Relaxed structures: In0.5625Ga0.4375As/In0.75Al0.125Ga0.125As on InP(001)

Each layer is strained to the substrate's lattice, and an alloy is one quasirandom cell.

A superlattice of the two layers (Al3As48Ga15In30), relaxed in r2SCAN:
96
Lattice="8.3226 0 0 0 8.3226 0 0 0 35.9518" pbc="T T T"
In 8.291 4.193 0.675
In 8.28 8.279 0.739
Ga 4.204 4.2 0.754
In 4.197 8.291 0.804
As 2.16 4.268 2.131
As 6.174 4.162 2.245
As 2.061 8.214 2.303
As 6.256 0.007 2.416
In 2.088 2.136 3.682
Ga 6.234 2.142 3.704
Ga 2.089 6.18 3.671
Ga 6.234 6.189 3.684
As 0 6.137 5.04
As 4.161 6.15 5.053
As 4.264 2.178 5.163
As 8.219 2.186 5.15
Ga 4.195 4.201 6.561
Ga 8.288 4.2 6.559
In 4.196 8.289 6.581
In 8.282 8.287 6.583
As 2.079 4.17 7.877
As 6.243 4.267 7.994
As 2.087 0.01 8.094
As 6.229 8.22 8.209
In 6.232 2.145 9.576
In 2.098 2.159 9.57
In 2.095 6.182 9.565
Ga 6.233 6.179 9.568
As 8.218 6.209 11.008
As 0.005 2.097 11.127
As 4.27 6.122 11.062
As 4.164 2.207 11.181
Ga 4.205 4.203 12.616
In 4.196 8.29 12.561
In 8.279 8.277 12.623
In 8.29 4.193 12.668
As 2.206 4.266 14.057
As 2.107 8.216 14.118
As 6.204 0.003 14.231
As 6.123 4.164 14.171
Ga 2.148 6.224 15.541
In 2.149 2.096 15.556
Ga 6.174 2.097 15.573
Ga 6.182 6.23 15.56
As 0.007 6.217 16.802
As 8.219 2.1 16.91
As 4.162 6.247 17.034
As 4.269 2.079 17.143
In 8.29 4.197 18.449
In 8.285 8.282 18.404
Ga 4.198 4.197 18.467
Al 4.192 8.292 18.475
As 2.159 0.011 19.847
As 2.173 4.15 19.863
As 6.152 4.268 19.974
As 6.156 8.207 19.959
In 6.216 2.073 21.428
In 2.098 6.246 21.421
Ga 6.201 6.242 21.449
In 2.11 2.076 21.463
As 4.244 6.243 22.926
As 8.22 6.24 22.878
As 4.182 2.076 23.047
As 8.305 2.078 23
In 8.278 4.198 24.543
In 8.277 8.281 24.544
In 4.196 4.199 24.553
In 4.196 8.281 24.557
As 2.083 4.169 26.077
As 2.083 8.313 26.076
As 6.23 4.264 26.196
As 6.229 8.216 26.195
In 2.127 2.079 27.661
In 6.21 2.078 27.654
In 2.118 6.242 27.658
Al 6.211 6.241 27.659
As 8.224 6.251 29.051
As 8.32 2.069 29.167
As 4.264 6.248 29.205
As 4.184 2.078 29.322
Ga 4.2 4.199 30.642
Al 4.193 8.289 30.648
In 8.29 4.199 30.654
In 8.284 8.282 30.694
As 2.187 4.184 32.048
As 2.202 8.302 32.074
As 6.14 4.245 32.166
As 6.11 8.231 32.192
In 2.154 2.093 33.627
Ga 6.172 6.226 33.634
In 6.177 2.088 33.673
In 2.142 6.231 33.665
As 8.206 6.253 35.018
As 0.016 2.058 35.133
As 4.275 6.161 35.209
As 4.153 2.169 35.325
